Relaxed structures from a DFT study of the reaction Si-O + H2O → Si-OH + H-O of one molecule with one Si-O bond in amorphous Na2Si2O5

They can include metastable forms, forms that only their symmetry keeps from distorting, and reference structures, such as a clean host or a free molecule. Many lattices were held, and may come from another functional. Learned potentials proposed many of the starting structures, and made any amorphous part.

A cell of the film after the reaction (2 H, 24 Na, 61 O and 24 Si atoms), relaxed in r2SCAN+rVV10:
111
Lattice="12.013 0.8759 -0.0353 0.8504 10.7735 -0.0115 -0.0292 -0.0181 11.2346" pbc="T T T"
O 9.077 8.225 0.046
Na 7.758 1.483 0.193
O 2.992 8.664 0.229
O 0.948 3.122 0.341
Na 9.447 3.903 0.393
O 7.453 10.261 0.373
O 11.285 6.786 0.531
Na 4.326 6.473 0.619
O 4.896 10.462 0.594
Na 7.62 5.885 0.867
O 7.324 3.587 0.961
Si 8.343 9.157 1.132
Na 1.302 7.118 1.213
Si 3.935 9.427 1.322
Si 0.957 3.199 1.92
O 7.463 8.124 2.038
O 9.408 10.068 1.97
O 4.988 4.078 2.122
O 2.903 5.731 2.125
Si 10.966 6.272 2.093
O 4.844 8.282 2.074
O 9.585 5.526 2.166
O 6.173 1.668 2.318
Si 6.48 3.335 2.297
O 2.97 10.183 2.379
O 12.037 2.853 2.503
O 2.477 3.107 2.539
O 12.278 5.416 2.526
Si 3.514 4.425 2.831
O 9.966 1.283 3.013
O 11.051 7.657 2.954
O 0.941 8.585 3.01
Si 6.178 8.436 3.055
O 6.335 10.037 3.306
Si 9.837 10.805 3.346
Si 6.092 0.719 3.606
Si 11.302 2.007 3.641
Si 2.111 9.6 3.647
O 7.196 3.754 3.663
Si 11.811 8.696 3.931
O 8.503 11.299 4.15
O 0.363 0.071 4.274
Na 8.925 5.167 4.313
O 6.17 7.521 4.343
O 10.628 9.802 4.336
O 3.679 4.512 4.43
Na 2.583 6.608 4.455
Na 2.721 2.166 4.607
O 5.145 1.38 4.718
Na 5.855 5.193 4.693
O 3.006 8.945 4.759
O 10.73 2.894 4.884
O 12.503 8.167 5.218
Na 8.231 2.527 5.319
O 1.022 2.968 6.001
O 10.609 5.266 6.016
Na 4.574 7.934 5.983
Si 11.346 3.877 6.064
Si 5.077 1.681 6.326
O 6.148 2.895 6.509
O 7.506 5.159 6.548
Na 0.511 5.558 6.46
Na 7.336 7.468 6.487
Na 1.519 9.115 6.52
O 3.588 1.981 6.718
Na 9.962 9.992 6.709
Na 3.406 4.237 6.809
O 2.961 6.541 6.762
O 6.48 11.108 7.052
O 9.044 1.54 7.197
Si 6.721 4.108 7.441
O 1.266 0.546 7.497
Si 1.176 2.143 7.513
O 11.427 3.252 7.596
O 8.123 9.18 7.785
O 11.783 9.594 7.927
Na 4.292 10.521 7.883
O 5.593 7.337 7.981
Na 11.06 1.022 8.118
Na 9.464 5.091 8.107
O 5.403 4.677 8.239
Si 2.611 6.905 8.256
Si 7.338 10.455 8.292
O 1.055 6.366 8.521
Si 8.506 1.958 8.642
O 7.677 3.422 8.58
O 1.802 2.987 8.698
O 2.598 8.502 8.673
H 1.785 0.254 9.033
Si 5.207 6.169 8.989
Si 12.034 8.466 8.993
O 7.373 0.816 9.072
O 10.691 7.628 9.346
O 3.553 6.111 9.354
O 6.162 10.059 9.417
Na 7.331 7.862 9.519
O 3.102 10.622 9.813
O 9.511 2.117 9.888
Na 11.749 2.813 10.071
Na 1.447 4.679 10.083
Si 2.084 9.269 10.145
O 9.178 5.744 10.309
Na 6.005 3.697 10.394
O 5.972 6.145 10.398
O 0.815 8.06 10.391
O 0.854 10.454 10.379
H 12.018 10.942 10.599
O 5.172 1.672 10.666
Na 2.841 1.958 10.675
Si 10.037 7.009 10.688
Si 6.084 10.895 10.855

A cell of the film after the gas was taken out (24 Na, 60 O and 24 Si atoms), relaxed in r2SCAN+rVV10:
108
Lattice="12.013 0.8759 -0.0353 0.8504 10.7735 -0.0115 -0.0292 -0.0181 11.2346" pbc="T T T"
O 8.857 8.06 0.009
Na 9.549 3.802 0.089
O 3.252 8.21 0.234
Na 8.189 1.25 0.33
O 1.263 3.182 0.254
O 7.446 10.286 0.365
O 11.273 6.96 0.528
Na 2.505 1.155 0.603
O 4.943 10.161 0.632
Na 7.692 5.737 0.729
Na 4.446 6.121 0.716
O 7.35 3.399 0.901
Si 8.284 9.108 1.105
Na 1.378 6.95 1.205
Si 4.026 9.088 1.372
Si 1.016 3.234 1.82
O 9.439 9.981 1.86
O 4.976 4.033 2.046
O 9.592 5.457 1.954
Si 10.932 6.273 2.024
O 7.481 8.114 2.108
Si 6.456 3.242 2.23
O 2.912 5.666 2.244
O 4.902 8.045 2.246
O 2.941 9.921 2.248
O 6.024 1.605 2.288
O 12.041 2.84 2.25
O 12.276 5.425 2.378
O 2.468 3.035 2.592
O 9.962 1.212 2.803
Si 3.542 4.341 2.878
O 10.938 7.548 3.034
O 0.9 8.428 3.005
Si 6.235 8.359 3.181
Si 9.842 10.75 3.239
O 6.272 9.979 3.344
Si 11.287 1.996 3.398
Si 6.047 0.668 3.589
O 7.169 3.682 3.59
Si 2.052 9.491 3.576
O 0.346 0.058 4.041
Si 11.747 8.606 3.96
O 8.496 11.27 4.005
Na 8.823 5.2 4.084
O 10.613 9.79 4.276
O 3.774 4.387 4.462
Na 2.544 6.547 4.526
O 6.283 7.482 4.487
O 10.661 2.917 4.592
O 5.133 1.321 4.735
Na 2.759 2.103 4.707
Na 5.901 5.133 4.744
O 2.935 8.932 4.748
Na 8.308 2.426 5.271
O 12.411 8.135 5.283
O 10.543 5.397 5.601
O 0.906 3.01 5.704
Si 11.25 4 5.7
Na 4.503 8.017 6.158
Si 5.145 1.589 6.352
O 6.319 2.713 6.503
O 7.515 5.063 6.528
Na 7.364 7.379 6.542
Na 1.516 9.492 6.506
Na 0.513 5.545 6.585
Na 3.38 4.212 6.741
O 3.721 2.019 6.842
O 2.859 6.425 6.814
Na 10.123 9.92 6.835
O 6.479 10.965 7.017
O 9.042 1.373 7.182
Si 0.91 2.353 7.319
O 11.215 3.486 7.289
O 1.147 0.797 7.405
Si 6.809 3.963 7.423
Na 9.486 4.991 7.861
O 8.147 9.121 7.887
O 5.603 7.09 7.987
O 12.033 9.81 7.988
O 1.59 3.443 8.261
O 5.459 4.423 8.255
Si 2.635 6.726 8.341
Si 7.314 10.398 8.3
Na 3.093 0.378 8.415
Si 8.556 1.825 8.619
O 7.829 3.361 8.556
O 1.038 6.469 8.759
O 2.898 8.299 8.8
Na 11.449 1.176 8.875
Si 5.243 5.918 8.992
O 7.25 0.85 9.08
Si 12.13 8.709 9.091
O 3.585 5.799 9.334
O 6.112 10.009 9.423
Na 7.158 7.831 9.513
O 10.695 8.083 9.473
Na 12.289 5.225 9.812
O 9.527 1.919 9.891
Na 3.067 3.279 9.917
O 9.579 5.749 10.042
Si 2.404 8.985 10.224
O 2.568 10.538 10.228
Na 6.17 3.277 10.274
O 6.022 5.925 10.394
O 0.879 8.395 10.489
Si 10.072 7.137 10.619
O 4.715 1.548 10.655
Si 6.01 10.816 10.863

A cell of the film with the gas or its products, at a minimum along the reaction's path (2 H, 24 Na, 61 O and 24 Si atoms), relaxed in r2SCAN+rVV10:
111
Lattice="12.013 0.8759 -0.0353 0.8504 10.7735 -0.0115 -0.0292 -0.0181 11.2346" pbc="T T T"
O 8.904 8.147 0.039
Na 9.259 4.097 0.08
O 1.024 2.82 0.22
O 11.324 6.858 0.33
O 3.137 8.355 0.299
Na 2.975 1.478 0.563
O 5.053 10.106 0.614
O 7.573 10.437 0.556
Na 4.297 6.223 0.671
Na 8.213 1.446 0.799
Na 7.528 5.946 0.801
O 7.233 3.526 1.042
Na 1.235 7.182 1.208
Si 8.398 9.178 1.161
Si 4.046 9.156 1.404
Si 0.901 3.026 1.783
O 9.502 5.651 1.805
Si 10.956 6.245 1.868
O 9.654 9.938 1.856
O 4.822 4.122 1.983
O 12.161 5.243 2.224
O 2.715 5.704 2.158
O 4.897 8.018 2.215
O 7.522 8.247 2.178
Si 6.285 3.365 2.322
O 5.822 1.734 2.403
O 12.019 2.687 2.422
O 3.04 10.012 2.36
O 2.407 3.026 2.495
Si 3.379 4.403 2.805
O 11.222 7.561 2.773
O 9.966 1.139 3.035
O 0.993 8.494 3.087
Si 6.202 8.396 3.18
Si 9.855 10.637 3.32
O 6.032 10.012 3.356
Si 5.935 0.651 3.585
Si 11.291 1.907 3.61
O 6.955 3.863 3.685
Si 2.156 9.529 3.671
Na 8.596 5.495 3.815
O 8.372 11.084 3.784
Si 11.828 8.531 3.9
O 10.575 9.553 4.265
O 1.236 10.779 4.264
O 3.65 4.46 4.391
O 6.319 7.492 4.473
Na 2.61 6.562 4.553
Na 2.8 2.216 4.715
O 10.707 2.834 4.818
O 10.555 5.513 4.845
O 3.063 8.908 4.792
O 5.233 1.28 4.877
Na 5.737 5.218 4.935
Na 8.224 2.876 5.308
O 12.425 8.017 5.25
Si 11.28 4.276 5.448
O 0.921 3.111 5.614
H 8.764 11.076 5.947
O 9.683 11.376 5.964
Na 4.672 8.311 6.308
Si 5.135 1.515 6.491
Na 7.379 7.208 6.547
Na 1.646 8.694 6.473
Na 10.211 9.212 6.644
H 8.938 1.334 6.79
O 3.69 2.015 6.836
O 6.327 2.602 6.76
Na 3.416 4.3 6.804
O 7.513 4.908 6.779
Na 0.548 5.647 6.842
Na 11.095 1.173 6.94
O 2.866 6.697 6.902
O 11.202 4.287 7.115
O 6.445 10.893 7.182
Si 0.79 2.848 7.343
O 9.284 2.256 7.613
Si 6.696 3.888 7.689
O 8.202 8.986 7.688
O 11.992 9.885 7.842
O 0.794 1.356 7.855
O 5.63 7.109 8.001
O 1.626 3.959 8.096
Na 9.362 4.714 8.125
O 5.29 4.486 8.294
Si 7.469 10.251 8.297
Si 2.669 6.956 8.446
Na 2.902 1.135 8.75
O 7.593 0.643 8.923
O 1.078 6.733 8.887
O 2.911 8.546 8.866
Si 8.527 2 9.005
O 7.475 3.326 9.034
Si 5.201 5.99 9.038
Si 12.104 8.95 9.103
O 3.564 6.029 9.448
Na 7.4 7.601 9.426
O 10.689 8.272 9.472
O 6.482 9.787 9.56
O 9.31 5.985 9.912
Na 11.88 2.041 10.078
Na 1.251 4.619 10.149
O 9.45 2.069 10.3
Si 2.402 9.23 10.286
O 5.976 5.958 10.436
O 0.809 8.783 10.447
O 2.676 10.759 10.411
O 4.902 1.418 10.537
Si 10.059 7.222 10.537
Na 5.753 3.472 10.569
Si 6.183 10.722 10.878

A cell of the film with the gas or its products, at a minimum along the reaction's path (2 H, 24 Na, 61 O and 24 Si atoms), relaxed in r2SCAN+rVV10:
111
Lattice="12.013 0.8759 -0.0353 0.8504 10.7735 -0.0115 -0.0292 -0.0181 11.2346" pbc="T T T"
O 8.857 8.139 0.011
O 1.142 3.056 0.175
Na 8.234 1.38 0.312
O 3.117 8.355 0.301
O 11.295 7.002 0.378
O 5.082 10.054 0.501
Na 3.01 1.515 0.559
O 7.563 10.436 0.563
Na 4.316 6.268 0.68
Na 7.525 5.869 0.871
O 7.275 3.445 0.955
Na 1.287 7.16 1.213
Si 8.352 9.156 1.153
Si 4.064 9.19 1.358
Si 0.976 3.21 1.739
O 9.611 9.913 1.848
O 9.558 5.651 1.854
Si 10.964 6.353 1.898
O 4.901 4.186 1.972
O 7.507 8.166 2.14
O 12.233 5.415 2.243
O 2.794 5.78 2.18
O 4.896 8.092 2.24
O 12.051 2.844 2.253
Si 6.341 3.348 2.261
O 3.09 10.095 2.302
O 5.791 1.764 2.42
O 2.458 3.124 2.483
O 10.04 1.226 2.739
Si 3.462 4.471 2.807
O 11.143 7.649 2.873
O 1.038 8.554 3.029
Si 6.231 8.416 3.182
Si 9.901 10.792 3.174
O 6.257 10.036 3.319
Si 11.306 2.027 3.405
Si 6.037 0.714 3.612
O 7.046 3.858 3.603
Si 2.174 9.641 3.601
O 7.68 0.606 3.814
Na 8.821 5.253 3.927
Si 11.844 8.694 3.885
O 0.393 0.144 4.096
O 10.676 9.843 4.225
O 3.709 4.521 4.393
Na 2.672 6.699 4.518
O 6.287 7.555 4.506
Na 2.814 2.242 4.632
O 10.614 2.944 4.564
Na 5.824 5.244 4.833
O 3.045 9.06 4.772
O 5.263 1.234 4.904
Na 8.07 2.658 5.26
O 10.588 5.519 5.328
O 12.392 8.21 5.266
O 0.894 2.986 5.584
Si 11.253 4.117 5.557
Na 4.651 8.415 6.304
Na 10.257 9.345 6.42
Si 5.047 1.506 6.501
Na 1.636 8.942 6.492
O 7.447 4.931 6.646
Na 7.324 7.208 6.588
O 3.605 2.081 6.738
Na 0.536 5.642 6.657
O 8.472 10.71 6.661
H 8.163 0.776 6.776
O 6.23 2.599 6.788
Na 3.419 4.349 6.761
O 2.857 6.798 6.841
O 9.004 2 7.218
O 11.201 3.731 7.173
Si 0.908 2.672 7.302
O 6.129 10.913 7.369
Na 11.042 1.349 7.545
Si 6.679 3.923 7.608
O 11.901 9.93 7.839
O 1.084 1.207 7.87
Na 9.429 4.884 7.911
O 1.539 3.962 7.967
O 5.586 7.154 8.03
O 8.255 8.783 8.057
Si 7.579 10.414 8.117
O 5.294 4.511 8.28
Si 2.637 7.019 8.384
H 9.109 8.766 8.538
Na 3.157 0.837 8.684
Si 8.555 2.041 8.751
O 1.036 6.77 8.801
O 7.583 3.418 8.895
O 2.875 8.594 8.864
Si 5.158 5.998 9.028
O 7.571 0.741 9.095
Si 12.069 8.968 9.071
O 3.502 6.043 9.38
O 10.629 8.308 9.449
O 6.575 9.866 9.489
Na 7.124 7.71 9.663
O 9.68 2.173 9.889
O 9.388 5.961 9.892
Na 1.463 4.685 9.994
Na 12.086 2.274 10.127
Si 2.364 9.243 10.304
O 5.913 5.945 10.443
O 0.776 8.766 10.432
Na 5.804 3.458 10.474
Si 10.041 7.234 10.541
O 2.649 10.765 10.473
O 4.906 1.444 10.552
Si 6.222 10.737 10.804
Na 9.292 4.056 11.195

A cell of the film after the reaction (2 H, 24 Na, 61 O and 24 Si atoms), relaxed in r2SCAN+rVV10:
111
Lattice="12.013 0.8759 -0.0353 0.8504 10.7735 -0.0115 -0.0292 -0.0181 11.2346" pbc="T T T"
O 8.973 8.137 0.024
Na 8.233 1.301 0.096
O 1.052 3.055 0.154
O 3.155 8.399 0.281
O 11.384 6.936 0.426
O 7.581 10.35 0.445
Na 3.009 1.544 0.577
Na 4.39 6.301 0.617
O 5.09 10.117 0.633
O 7.316 3.304 0.878
Na 7.584 5.785 0.879
Si 8.347 9.108 1.137
Na 1.325 7.183 1.18
Si 4.039 9.212 1.398
Si 0.952 3.165 1.727
O 4.941 4.075 1.908
O 9.583 5.63 1.876
Si 10.999 6.306 1.944
O 2.819 5.689 1.994
O 7.441 8.085 2.023
O 9.511 9.885 1.955
O 12.054 2.765 2.224
Si 6.411 3.292 2.212
O 12.237 5.339 2.333
O 4.844 8.099 2.278
O 3.046 10.116 2.312
O 2.467 3.058 2.408
O 5.893 1.715 2.557
Si 3.486 4.416 2.692
O 10.037 1.152 2.801
O 11.156 7.625 2.89
O 1.019 8.57 3.022
Si 6.239 8.344 3.147
Si 9.912 10.724 3.269
Si 11.304 1.997 3.409
O 6.367 9.959 3.353
O 7.148 3.915 3.485
Si 2.159 9.637 3.621
Si 6.102 0.639 3.719
Si 11.884 8.641 3.912
Na 8.718 5.514 3.986
O 8.582 11.296 4.017
O 0.393 0.144 4.146
O 3.7 4.522 4.279
O 10.7 9.765 4.309
O 6.342 7.423 4.419
O 10.61 2.971 4.513
Na 2.713 6.662 4.484
Na 2.697 2.252 4.571
Na 5.838 5.149 4.771
O 3.069 9.047 4.758
O 5.324 1.01 5.078
Na 8.232 2.673 5.14
O 12.567 8.113 5.204
O 10.577 5.563 5.292
Si 11.226 4.155 5.499
O 0.866 3.044 5.569
H 6.45 10.257 6.089
O 6.148 3.109 6.261
Na 4.745 8.301 6.27
Si 5.077 1.881 6.46
Na 1.661 8.844 6.464
O 3.572 2.287 6.605
O 7.618 5.183 6.642
Na 7.405 7.425 6.553
Na 10.015 10.018 6.562
Na 3.324 4.485 6.674
Na 12.382 6.585 6.699
O 6.831 9.631 6.721
O 2.973 6.805 6.847
O 8.905 1.491 6.996
O 11.128 3.7 7.103
Si 0.851 2.73 7.278
Si 6.757 4.101 7.413
Na 11.068 1.358 7.542
O 5.546 1.006 7.726
O 11.923 9.904 7.8
O 1.098 1.283 7.861
O 1.431 4.036 7.961
Na 9.49 4.951 7.962
O 5.704 7.2 8.067
O 5.406 4.573 8.23
O 8.498 9.112 8.184
Si 7.293 10.416 8.211
Si 2.744 7.039 8.387
Si 8.524 1.848 8.511
O 7.621 3.276 8.533
Na 3.206 1.048 8.653
O 1.146 6.803 8.807
O 2.973 8.618 8.843
H 9.212 9.211 8.836
Si 5.268 6.029 9.032
O 7.553 0.634 9.088
Si 12.146 8.98 9.054
O 3.61 6.066 9.389
O 10.764 8.275 9.517
O 6.3 9.875 9.462
O 9.687 2.109 9.609
Na 7.306 7.712 9.601
O 9.468 5.937 9.94
Na 1.499 4.706 10.028
Na 0.112 1.376 10.093
Na 5.942 3.406 10.319
Si 2.449 9.293 10.259
O 6.036 5.934 10.438
O 0.852 8.852 10.378
O 2.755 10.813 10.419
Si 10.147 7.203 10.579
O 4.932 1.477 10.65
Si 6.164 10.745 10.851
Na 9.403 3.975 11.175

A cell of the film after the gas was taken out (24 Na, 60 O and 24 Si atoms), relaxed in r2SCAN+rVV10:
108
Lattice="12.013 0.8759 -0.0353 0.8504 10.7735 -0.0115 -0.0292 -0.0181 11.2346" pbc="T T T"
O 8.94 8.119 0.091
O 0.982 2.992 0.247
Na 8.153 1.319 0.26
O 3.157 8.36 0.31
O 11.339 6.909 0.46
O 7.534 10.325 0.525
Na 2.958 1.564 0.564
Na 4.4 6.273 0.648
O 5.019 10.178 0.737
Na 7.631 5.829 0.788
O 7.31 3.401 0.915
Na 1.309 7.144 1.233
Si 8.312 9.085 1.208
Si 3.99 9.197 1.448
Si 0.903 3.131 1.821
O 9.566 5.538 1.895
O 4.913 4.002 1.974
Si 10.954 6.27 1.973
O 9.452 9.884 2.04
O 2.826 5.649 2.051
O 7.416 8.058 2.103
Si 6.41 3.264 2.242
O 4.818 8.087 2.306
O 6.007 1.628 2.415
O 11.99 2.762 2.36
O 12.222 5.348 2.387
O 2.944 10.048 2.35
O 2.426 3.022 2.484
Si 3.467 4.365 2.758
O 9.956 1.138 2.929
O 11.032 7.58 2.942
O 0.906 8.517 3.066
Si 6.194 8.341 3.196
O 6.313 9.952 3.392
Si 9.834 10.695 3.379
Si 11.245 1.959 3.524
O 7.094 3.793 3.587
Si 6.048 0.648 3.684
Si 2.067 9.562 3.659
Na 8.755 5.304 4
Si 11.78 8.584 3.967
O 8.496 11.26 4.126
O 0.326 0.073 4.222
O 3.679 4.468 4.349
O 10.618 9.715 4.402
Na 2.604 6.554 4.532
O 6.256 7.451 4.496
Na 2.72 2.236 4.686
O 10.572 2.92 4.655
Na 5.817 5.132 4.817
O 2.985 8.944 4.773
O 5.127 1.23 4.858
O 12.483 8.025 5.236
Na 8.192 2.571 5.259
O 10.52 5.499 5.443
Si 11.196 4.101 5.638
O 0.837 2.996 5.691
Na 4.628 8.208 6.205
Si 5.044 1.65 6.439
O 6.222 2.776 6.542
Na 7.382 7.334 6.503
Na 1.596 8.754 6.48
O 7.528 5.033 6.607
O 3.604 2.161 6.784
Na 3.339 4.384 6.823
Na 12.403 6.536 6.784
Na 9.963 9.945 6.77
O 2.886 6.738 6.89
O 8.919 1.468 7.138
O 11.107 3.664 7.247
O 6.291 11.117 7.314
Si 0.826 2.683 7.406
Si 6.746 3.982 7.502
Na 11.063 1.297 7.584
O 8.071 9.155 7.717
Na 9.451 5.031 7.918
O 11.948 9.868 7.858
O 1.067 1.229 7.963
O 5.665 7.165 7.996
O 1.431 3.983 8.076
O 5.398 4.529 8.272
Si 2.7 6.992 8.435
Si 7.298 10.373 8.367
Si 8.518 1.844 8.635
Na 3.15 0.861 8.679
O 7.683 3.317 8.675
O 1.116 6.752 8.894
O 2.937 8.575 8.88
Si 5.262 6.026 9.019
O 7.392 0.715 9.149
Si 12.114 8.942 9.115
O 3.612 6.037 9.408
Na 7.4 7.713 9.454
O 10.722 8.25 9.536
O 6.276 9.837 9.579
O 9.642 2 9.781
O 9.407 5.948 9.961
Na 1.397 4.681 10.134
Na 12.056 2.163 10.163
Si 2.418 9.243 10.302
Na 5.888 3.438 10.403
O 6.044 5.983 10.415
O 0.826 8.8 10.447
O 2.723 10.763 10.468
O 4.909 1.46 10.64
Si 10.106 7.205 10.607
Si 6.121 10.738 10.948
Na 9.388 3.953 11.174

A cell of the film with the gas or its products, at a minimum along the reaction's path (2 H, 24 Na, 61 O and 24 Si atoms), relaxed in r2SCAN+rVV10:
111
Lattice="10.5863 -0.2178 0.1913 -0.2059 11.5864 0.1078 0.2022 0.1109 12.012" pbc="T T T"
Na 1.055 5.784 0.272
O 4.729 3.187 0.636
O 1.862 0.796 1.017
O 7.374 3.482 1.009
Si 9.004 3.637 1.121
O 9.839 2.307 1.186
Si 4.087 4.672 1.188
O 9.136 9.711 1.346
O 3.822 7.819 1.382
O 2.532 4.623 1.557
Na 10.24 0.167 1.735
Na 4.088 0.897 1.673
H 6.799 0.872 1.776
Na 1.562 2.722 1.973
O 8.599 7.21 2.188
O 5.096 5.169 2.299
O 9.214 4.556 2.5
O 6.337 1.005 2.622
Si 8.716 8.84 2.581
O 1.513 7.865 2.676
Si 3.155 8.091 2.838
Na 5.944 3.248 2.978
Na 5.915 7.078 2.952
O 3.279 9.703 3.128
Si 8.894 5.974 3.197
H 6.88 0.598 3.329
O 7.298 9.179 3.322
O 3.678 2.622 3.505
O 9.882 8.873 3.769
Na 3.418 4.994 3.888
Si 0.429 7.96 3.881
O 3.83 7.244 3.984
O 10.235 6.295 4.082
O 7.608 5.878 4.186
O 3.248 0.186 4.507
Si 3.759 10.319 4.554
O 5.357 10.401 4.558
Si 6.91 9.954 4.747
O 7.743 11.39 4.715
Si 3.717 1.721 4.796
Na 10.331 3.711 4.758
O 6.813 3.558 5.042
O 9.899 1.615 5.201
O 0.997 8.233 5.343
O 5.201 1.559 5.486
Si 7.501 4.978 5.565
Si 8.813 0.631 5.798
O 3.287 9.453 5.822
O 2.728 2.237 5.992
O 7.157 9.072 6.028
Si 6.362 2.431 6.14
O 1.246 4.406 6.195
Na 4.354 7.415 6.171
Na 1.041 0.529 6.253
O 3.908 4.61 6.323
O 8.867 4.719 6.276
O 6.295 5.704 6.46
Na 9.571 9.146 6.478
O 7.586 1.508 6.629
Na 0.184 6.264 6.64
Si 1.933 8.887 6.611
Si 2.557 3.711 6.695
O 9.117 11.21 7.016
Si 5.197 4.808 7.345
O 1.123 10.056 7.293
Na 10.071 3.02 7.473
O 5.876 3.295 7.455
O 2.413 7.671 7.507
Na 7.327 7.516 7.649
O 9.528 7.489 7.926
Na 7.099 10.682 7.867
O 0.759 1.562 8.289
O 2.676 3.415 8.33
O 3.409 0.895 8.655
O 4.816 5.529 8.682
Si 2.139 1.945 8.923
Na 7.485 2.551 8.96
Na 10.262 10.826 9.04
Na 2.566 6.273 9.144
O 6.781 8.964 9.251
O 5.944 0.706 9.528
Si 9.79 7.233 9.463
Na 1.915 9.272 9.48
O 9.367 3.56 9.578
O 0.252 6.091 9.563
O 4.316 10.116 9.569
Si 4.398 0.149 9.688
O 8.517 6.232 10.074
Na 4.212 3.83 10.192
O 8.471 0.287 10.276
Si 9.554 4.939 10.303
Si 5.636 9.34 10.255
Na 6.29 6.011 10.378
O 10.198 8.478 10.354
O 2.091 2.148 10.568
O 6.464 3.709 10.55
Na 10.177 1.742 10.703
Si 6.985 0.318 10.794
O 1.181 11.174 10.843
O 5.114 8.034 11.045
O 3.905 0.431 11.21
O 2.446 7.592 11.239
Na 8.522 9.616 11.237
O 6.23 10.422 11.385
Si 2.261 0.699 11.473
O 4.348 5.764 11.82
O 9.752 4.759 11.944
Si 3.88 7.361 11.872
O 6.66 1.404 11.977
Si 6.429 3.052 11.972
Na 0.749 9.27 12.042

A cell of the film with the gas or its products, at a minimum along the reaction's path (2 H, 24 Na, 61 O and 24 Si atoms), relaxed in r2SCAN+rVV10:
111
Lattice="10.5863 -0.2178 0.1913 -0.2059 11.5864 0.1078 0.2022 0.1109 12.012" pbc="T T T"
Na 1.044 5.766 0.129
Si 6.338 2.99 0.218
O 6.289 1.319 0.271
O 2.339 0.767 0.801
O 4.889 3.424 0.874
O 3.823 8.027 1.193
O 10.029 2.322 1.311
O 7.494 3.401 1.313
Si 9.131 3.61 1.258
Si 4.082 4.867 1.277
O 2.511 4.648 1.449
O 8.998 9.692 1.392
H 2.186 10.983 1.427
Na 10.143 0.12 1.482
O 1.988 9.984 1.635
Na 4.319 1.253 1.678
Na 1.703 2.649 1.833
O 8.693 7.195 2.268
Si 2.856 8.783 2.25
O 4.828 5.48 2.548
O 9.422 4.584 2.574
Si 8.771 8.819 2.672
O 1.69 7.743 2.789
H 5.725 10.902 2.839
Na 5.663 7.49 2.954
O 4.897 11.304 3.133
Na 5.891 3.619 3.183
Si 9.002 5.974 3.283
O 3.735 2.621 3.48
O 3.848 9.09 3.461
O 7.393 9.097 3.531
O 10.052 8.895 3.738
Na 3.034 4.987 3.89
Si 0.563 7.973 3.941
O 7.695 5.773 4.222
O 10.316 6.34 4.193
O 3.287 0.123 4.525
Si 4.148 10.403 4.477
Si 3.775 1.659 4.74
Na 10.406 3.618 4.68
O 8.033 11.233 4.883
Si 7.191 9.833 5.028
O 6.98 3.468 5.129
O 5.617 10.162 5.214
O 9.997 1.628 5.395
O 1.145 8.237 5.403
O 5.258 1.555 5.454
Si 7.655 4.903 5.624
O 3.389 9.601 5.786
O 2.782 2.238 5.919
O 1.474 4.513 5.924
Si 8.96 0.575 5.95
Na 1.23 0.448 6.236
Si 6.438 2.334 6.181
O 4.09 4.573 6.271
O 9.051 4.681 6.284
O 7.561 8.898 6.251
Na 0.256 6.258 6.493
Si 2.691 3.741 6.551
O 6.503 5.623 6.572
Si 2.171 8.929 6.606
O 7.615 1.366 6.711
Na 9.811 9.133 6.668
Na 5.005 8.663 7.031
O 9.303 11.21 7.204
Na 10.206 3.023 7.421
Si 5.322 4.764 7.352
O 1.297 10.001 7.398
O 5.946 3.21 7.496
O 2.765 7.77 7.54
Na 7.642 7.324 7.819
O 9.827 7.402 8.019
Na 7.368 10.762 8.108
O 2.676 3.466 8.199
O 3.425 0.887 8.302
O 0.789 1.56 8.291
Si 2.225 1.965 8.748
O 4.936 5.383 8.741
Na 7.573 2.569 9.031
Na 2.704 6.138 9.013
O 4.776 10.22 9.061
Na 10.494 10.771 9.061
Si 4.218 0.018 9.408
Na 1.999 8.997 9.44
O 7.082 8.953 9.408
O 9.472 3.6 9.518
Si 9.939 7.217 9.577
O 0.355 6.082 9.794
O 5.391 1.012 9.978
Na 4.52 3.485 10.046
O 8.6 6.238 10.088
O 8.034 0.547 10.194
Si 5.778 9.399 10.16
O 2.39 2.047 10.402
Si 9.599 4.919 10.354
Na 6.364 5.966 10.435
O 10.27 8.526 10.414
Na 10.043 1.675 10.53
O 2.949 11.136 10.659
O 6.705 3.689 10.785
O 5.012 8.121 10.762
Si 6.645 0.486 10.95
O 2.449 7.505 11.136
Na 8.585 9.85 11.214
O 0.416 11.659 11.214
Si 2.099 0.639 11.295
O 6.047 10.495 11.38
Si 3.902 7.431 11.736
O 4.526 5.912 11.911
O 9.7 4.68 11.988
Na 0.625 9.388 12.099
